Relaxed structures: Pbcn Rh2S3(001) on Fd-3m ZnCr2O4(110)

1 cell of Rh2S3(001) on 1 of ZnCr2O4(110), with [010] along [1-10]; the film is strained by −1.5% and −2.9% in the plane and +1.8% along its normal. The learned potential PET-MAD placed the film on the substrate, for up to three pairs of terminations. DFT then relaxed up to 6 Å on each side of the interface, with the rest of the substrate held and the rest of the film rigid, and the same atoms of each slab alone.

The interface (28 Cr, 56 O, 32 Rh, 48 S and 14 Zn atoms), relaxed in r2SCAN+rVV10:
178
Lattice="5.899 0 0 0 8.2434 0 0 0 60.48" pbc="T T F"
O 0.013 5.864 7.268
O 0.001 2.295 7.669
Cr 0.004 4.18 7.702
Zn 0.002 7.149 8.686
O 1.529 0.111 9.001
O 4.374 0.111 8.999
O 1.392 3.936 9.041
O 4.508 3.94 9.036
Cr 1.342 1.935 9.076
Cr 4.558 1.937 9.072
Zn 2.95 4.939 9.291
O 2.952 1.991 10.182
Cr 2.953 8.187 10.266
O 5.898 2.176 10.443
Cr 0 4.127 10.531
O 0 6.064 10.568
O 2.95 6.27 10.586
Zn 2.949 3.043 11.9
O 1.359 4.211 11.941
O 4.539 4.211 11.94
Cr 1.462 6.216 11.923
Cr 4.438 6.215 11.924
O 1.643 8.156 11.907
O 4.256 8.156 11.907
Zn 0 0.934 11.976
O 0 6.109 13.251
O 2.95 6.256 13.251
Cr 2.95 0 13.391
Cr 0 4.122 13.391
O 2.95 1.987 13.532
O 0 2.135 13.532
O 1.615 0.074 14.866
O 4.284 0.074 14.866
Cr 1.475 2.061 14.866
Cr 4.424 2.061 14.866
O 1.334 4.048 14.866
O 4.565 4.048 14.866
Zn 2.95 5.152 14.866
Zn 0 7.213 14.866
O 2.95 1.987 16.2
O 0 2.135 16.2
Cr 2.95 0 16.341
Cr 0 4.122 16.341
O 0 6.109 16.481
O 2.95 6.256 16.481
Zn 0 1.03 17.815
Zn 2.95 3.091 17.815
O 1.334 4.196 17.815
O 4.565 4.196 17.815
Cr 1.475 6.183 17.815
Cr 4.424 6.183 17.815
O 1.615 8.17 17.815
O 4.284 8.17 17.815
O 0 6.109 19.15
O 2.95 6.256 19.15
Cr 2.95 0 19.29
Cr 0 4.122 19.29
O 2.95 1.987 19.431
O 0 2.135 19.431
O 1.615 0.074 20.765
O 4.284 0.074 20.765
Cr 1.475 2.061 20.765
Cr 4.424 2.061 20.765
O 1.334 4.048 20.765
O 4.565 4.048 20.765
Zn 2.95 5.152 20.765
Zn 0 7.213 20.765
O 2.95 1.987 22.099
O 0 2.135 22.099
Cr 2.95 0 22.24
Cr 0 4.122 22.24
O 0 6.109 22.38
O 2.95 6.256 22.38
Zn 0 0.985 23.699
Zn 2.947 3.114 23.689
O 1.333 4.211 23.702
O 4.564 4.209 23.703
Cr 1.475 6.192 23.728
Cr 4.424 6.191 23.727
O 1.643 8.167 23.7
O 4.257 8.168 23.7
O 0 6.122 25.048
O 2.951 6.264 25.091
Cr 0.001 4.157 25.157
O 2.939 1.983 25.286
O 0.009 2.177 25.254
Cr 2.946 8.233 25.256
O 1.546 0.099 26.398
O 4.347 0.112 26.396
Cr 1.463 2.021 26.566
Cr 4.435 2.044 26.561
O 4.546 4.043 26.634
O 1.363 4.057 26.612
Zn 2.983 5.271 26.813
Zn 5.887 7.228 26.77
O 5.897 2.163 27.851
Cr 0.064 4.097 28.014
O 5.835 5.87 28.164
S 2.948 1.956 28.483
S 2.906 6.259 29.015
S 5.869 8.098 29.262
Rh 5.07 1.921 29.804
Rh 2.094 4.028 29.835
Rh 2.052 0.204 30.146
Rh 5.02 6.113 30.055
S 4.299 3.956 30.614
S 1.217 2.211 30.787
S 0.974 5.206 31.377
S 3.916 1.023 31.497
S 4.291 6.393 32.284
S 1.341 7.991 32.34
Rh 5.136 4.277 32.827
Rh 2.152 1.889 32.904
Rh 5.132 0.127 33.225
Rh 2.189 6.014 33.197
S 3.027 3.887 33.736
S 0.049 2.273 33.767
S 3.375 1.001 34.602
S 0.429 5.128 34.6
S 3.032 6.373 35.462
S 0.083 7.999 35.463
Rh 5.151 1.901 35.969
Rh 2.2 4.228 35.971
Rh 2.184 0.106 36.361
Rh 5.137 6.022 36.362
S 1.354 2.251 36.869
S 4.304 3.878 36.868
S 3.959 1.005 37.726
S 1.01 5.122 37.732
S 4.305 6.373 38.589
S 1.353 8 38.589
Rh 2.186 1.9 39.097
Rh 5.135 4.229 39.098
Rh 5.151 0.108 39.486
Rh 2.201 6.021 39.488
S 0.082 2.252 39.996
S 3.033 3.877 39.996
S 3.375 1.001 40.856
S 0.429 5.128 40.854
S 3.032 6.373 41.715
S 0.083 7.999 41.717
Rh 5.151 1.901 42.223
Rh 2.2 4.228 42.225
Rh 2.184 0.106 42.615
Rh 5.137 6.022 42.615
S 1.354 2.251 43.122
S 4.304 3.878 43.121
S 3.959 1.005 43.979
S 1.01 5.122 43.986
S 4.305 6.373 44.843
S 1.353 8 44.843
Rh 2.186 1.9 45.351
Rh 5.135 4.229 45.352
Rh 5.151 0.108 45.74
Rh 2.201 6.021 45.742
S 0.082 2.252 46.249
S 3.033 3.877 46.25
S 3.375 1.001 47.11
S 0.429 5.128 47.108
S 2.997 6.388 47.953
S 0.058 7.999 47.962
Rh 5.129 1.892 48.489
Rh 2.187 4.245 48.478
Rh 5.104 6.016 48.817
Rh 2.164 0.136 48.85
S 1.34 2.266 49.332
S 4.29 3.867 49.363
S 0.933 5.106 50.199
S 3.913 1.075 50.3
S 4.151 6.351 50.946
S 1.311 8.079 51.053
Rh 2.056 1.995 51.523
Rh 5.003 4.304 51.574
Rh 2.046 6.083 51.858
Rh 5.089 8.174 51.859
S 5.87 2.24 52.466
S 2.898 3.933 52.458
S 0.094 6.131 53.147

The strained slab of Pbcn Rh2S3(001) alone (32 Rh and 48 S atoms), relaxed in r2SCAN+rVV10:
80
Lattice="5.899 0 0 0 8.2434 0 0 0 38.4" pbc="T T F"
S 3.055 1.978 6.872
S 2.974 6.354 7.52
S 0.002 8.068 7.532
Rh 5.029 1.988 8.161
Rh 2.167 4.072 8.185
Rh 2.083 0.197 8.456
Rh 5.05 6.127 8.512
S 4.267 3.964 8.984
S 1.238 2.224 9.095
S 0.995 5.202 9.743
S 3.926 0.999 9.817
S 4.309 6.383 10.683
S 1.357 7.996 10.669
Rh 2.176 1.893 11.227
Rh 5.123 4.264 11.196
Rh 5.149 0.132 11.556
Rh 2.192 6.016 11.551
S 0.068 2.266 12.099
S 3.021 3.88 12.088
S 3.391 1.002 12.948
S 0.445 5.129 12.946
S 3.048 6.374 13.807
S 0.099 7.999 13.809
Rh 5.167 1.902 14.315
Rh 2.216 4.229 14.316
Rh 2.2 0.107 14.707
Rh 5.152 6.022 14.707
S 1.37 2.252 15.214
S 4.32 3.879 15.213
S 3.975 1.006 16.071
S 1.025 5.123 16.077
S 4.321 6.373 16.934
S 1.369 8 16.934
Rh 2.201 1.901 17.442
Rh 5.151 4.229 17.443
Rh 5.166 0.109 17.831
Rh 2.217 6.022 17.834
S 0.097 2.252 18.341
S 3.049 3.878 18.341
S 3.391 1.002 19.201
S 0.445 5.129 19.199
S 3.048 6.374 20.061
S 0.099 7.999 20.062
Rh 5.167 1.902 20.568
Rh 2.216 4.229 20.57
Rh 2.2 0.107 20.96
Rh 5.152 6.022 20.961
S 1.37 2.252 21.468
S 4.32 3.879 21.467
S 3.975 1.006 22.325
S 1.025 5.123 22.331
S 4.321 6.373 23.188
S 1.369 8 23.188
Rh 2.201 1.901 23.696
Rh 5.151 4.229 23.697
Rh 5.166 0.109 24.085
Rh 2.217 6.022 24.087
S 0.097 2.252 24.595
S 3.049 3.878 24.595
S 3.391 1.002 25.455
S 0.445 5.129 25.453
S 3.013 6.389 26.298
S 0.073 8 26.307
Rh 5.145 1.892 26.835
Rh 2.203 4.246 26.823
Rh 2.18 0.137 27.196
Rh 5.12 6.016 27.163
S 1.356 2.266 27.677
S 4.306 3.867 27.708
S 0.948 5.106 28.545
S 3.929 1.075 28.645
S 4.167 6.352 29.291
S 1.327 8.079 29.398
Rh 2.072 1.995 29.868
Rh 5.019 4.305 29.919
Rh 2.062 6.083 30.204
Rh 5.105 8.175 30.205
S 5.886 2.24 30.811
S 2.914 3.934 30.803
S 0.11 6.132 31.492
